Relaxed structures: La8P3Se5

One point defect at a time was put into La8P3Se5: Se-on-P antisite; Se vacancy (site 3 of 3); P-on-Se antisite (site 3 of 3). The perfect cell has 32 atoms. Its lattice was held, and the atoms relaxed.

La8P3Se5 (R-3m), relaxed in r2SCAN:
{"group": "R-3m", "cell": {"a": 8.594, "c": 21.222}, "sites": [["La", "6c", 0, 0, 0.2443], ["La", "18h", 0.0085, 0.5043, 0.7544], ["P", "9d", 0, 0.5, 0.5], ["Se", "3a", 0, 0, 0], ["Se", "3b", 0, 0, 0.5], ["Se", "9e", 0, 0.5, 0]]}

La8P3Se5 (R-3m), relaxed in PBEsol:
{"group": "R-3m", "cell": {"a": 8.476, "c": 20.892}, "sites": [["La", "6c", 0, 0, 0.2449], ["La", "18h", 0.0074, 0.5037, 0.7538], ["P", "9d", 0, 0.5, 0.5], ["Se", "3a", 0, 0, 0], ["Se", "3b", 0, 0, 0.5], ["Se", "9e", 0, 0.5, 0]]}

A neutral Se-on-P antisite in La8P3Se5 (R-3m), 32-atom cell, relaxed in r2SCAN:
{"group": "C2/m", "cell": {"a": 14.885, "b": 8.594, "c": 14.993, "beta": 109.33}, "sites": [["La", "4i", 0.1276, 0, 0.8838], ["La", "4i", 0.1316, 0, 0.3818], ["La", "4i", 0.1316, 0.5, 0.8818], ["La", "4i", 0.1318, 0.5, 0.3819], ["La", "8j", 0.1247, 0.2431, 0.1183], ["La", "8j", 0.1287, 0.2496, 0.6207], ["P", "2a", 0, 0, 0], ["P", "4e", 0.25, 0.25, 0], ["P", "4f", 0.25, 0.25, 0.5], ["Se", "2b", 0, 0.5, 0], ["Se", "2c", 0, 0, 0.5], ["Se", "2d", 0, 0.5, 0.5], ["Se", "4i", 0.2492, 0.5, 0.2481], ["Se", "4i", 0.2497, 0.5, 0.7497], ["Se", "8j", 0.0002, 0.2507, 0.7493]]}

A neutral Se-on-P antisite in La8P3Se5 (R-3m), 32-atom cell, relaxed in PBEsol:
{"group": "C2/m", "cell": {"a": 14.68, "b": 8.476, "c": 14.763, "beta": 109.36}, "sites": [["La", "4i", 0.1273, 0.5, 0.3828], ["La", "4i", 0.1306, 0.5, 0.8808], ["La", "4i", 0.1307, 0, 0.3809], ["La", "4i", 0.1309, 0, 0.8809], ["La", "8j", 0.1248, 0.256, 0.6192], ["La", "8j", 0.1282, 0.2505, 0.1215], ["P", "2d", 0, 0.5, 0.5], ["P", "4e", 0.25, 0.25, 0], ["P", "4f", 0.25, 0.25, 0.5], ["Se", "2a", 0, 0, 0], ["Se", "2b", 0, 0.5, 0], ["Se", "2c", 0, 0, 0.5], ["Se", "4i", 0.2492, 0, 0.748], ["Se", "4i", 0.2497, 0, 0.2498], ["Se", "8j", 0.0002, 0.2494, 0.2495]]}

A neutral Se vacancy (site 3 of 3) in La8P3Se5 (R-3m), 32-atom cell, relaxed in r2SCAN:
{"group": "C2/m", "cell": {"a": 14.885, "b": 8.594, "c": 14.993, "beta": 109.33}, "sites": [["La", "4i", 0.1182, 0, 0.8671], ["La", "4i", 0.1187, 0.5, 0.3696], ["La", "4i", 0.1222, 0.5, 0.866], ["La", "4i", 0.1225, 0, 0.3675], ["La", "8j", 0.1254, 0.2437, 0.1323], ["La", "8j", 0.1259, 0.2578, 0.6314], ["P", "4i", 0.2496, 0.5, 0.7473], ["P", "8j", 0.0001, 0.25, 0.7495], ["Se", "2a", 0, 0, 0], ["Se", "2b", 0, 0.5, 0], ["Se", "2d", 0, 0.5, 0.5], ["Se", "4e", 0.25, 0.25, 0], ["Se", "4f", 0.25, 0.25, 0.5], ["Se", "4i", 0.25, 0, 0.7493]]}

A neutral Se vacancy (site 3 of 3) in La8P3Se5 (R-3m), 32-atom cell, relaxed in PBEsol:
{"group": "C2/m", "cell": {"a": 14.68, "b": 8.476, "c": 14.763, "beta": 109.36}, "sites": [["La", "4i", 0.1191, 0, 0.8682], ["La", "4i", 0.1196, 0.5, 0.3704], ["La", "4i", 0.1224, 0.5, 0.867], ["La", "4i", 0.1229, 0, 0.3679], ["La", "8j", 0.1253, 0.2447, 0.1314], ["La", "8j", 0.126, 0.2576, 0.6309], ["P", "4i", 0.2495, 0.5, 0.7469], ["P", "8j", 0.0001, 0.2498, 0.7494], ["Se", "2a", 0, 0, 0], ["Se", "2b", 0, 0.5, 0], ["Se", "2d", 0, 0.5, 0.5], ["Se", "4e", 0.25, 0.25, 0], ["Se", "4f", 0.25, 0.25, 0.5], ["Se", "4i", 0.2498, 0, 0.7492]]}

A neutral P-on-Se antisite (site 3 of 3) in La8P3Se5 (R-3m), 32-atom cell, relaxed in r2SCAN:
{"group": "C2/m", "cell": {"a": 14.885, "b": 8.594, "c": 14.993, "beta": 109.33}, "sites": [["La", "4i", 0.1186, 0, 0.8685], ["La", "4i", 0.1188, 0.5, 0.3687], ["La", "4i", 0.1198, 0, 0.3707], ["La", "4i", 0.1225, 0.5, 0.8658], ["La", "8j", 0.1219, 0.2492, 0.6273], ["La", "8j", 0.1253, 0.2429, 0.132], ["P", "2c", 0, 0, 0.5], ["P", "4i", 0.2493, 0.5, 0.7482], ["P", "8j", 0.0001, 0.2505, 0.2499], ["Se", "2a", 0, 0, 0], ["Se", "2b", 0, 0.5, 0], ["Se", "2d", 0, 0.5, 0.5], ["Se", "4e", 0.25, 0.25, 0], ["Se", "4f", 0.25, 0.25, 0.5], ["Se", "4i", 0.2497, 0.5, 0.2498]]}

A neutral P-on-Se antisite (site 3 of 3) in La8P3Se5 (R-3m), 32-atom cell, relaxed in PBEsol:
{"group": "C2/m", "cell": {"a": 14.68, "b": 8.476, "c": 14.763, "beta": 109.36}, "sites": [["La", "4i", 0.1194, 0, 0.8693], ["La", "4i", 0.1196, 0.5, 0.3695], ["La", "4i", 0.1203, 0, 0.3712], ["La", "4i", 0.1227, 0.5, 0.8668], ["La", "8j", 0.1222, 0.2493, 0.627], ["La", "8j", 0.1253, 0.2438, 0.1312], ["P", "2c", 0, 0, 0.5], ["P", "4i", 0.2493, 0.5, 0.7481], ["P", "8j", 0.0001, 0.2504, 0.2499], ["Se", "2a", 0, 0, 0], ["Se", "2b", 0, 0.5, 0], ["Se", "2d", 0, 0.5, 0.5], ["Se", "4e", 0.25, 0.25, 0], ["Se", "4f", 0.25, 0.25, 0.5], ["Se", "4i", 0.2498, 0.5, 0.2499]]}
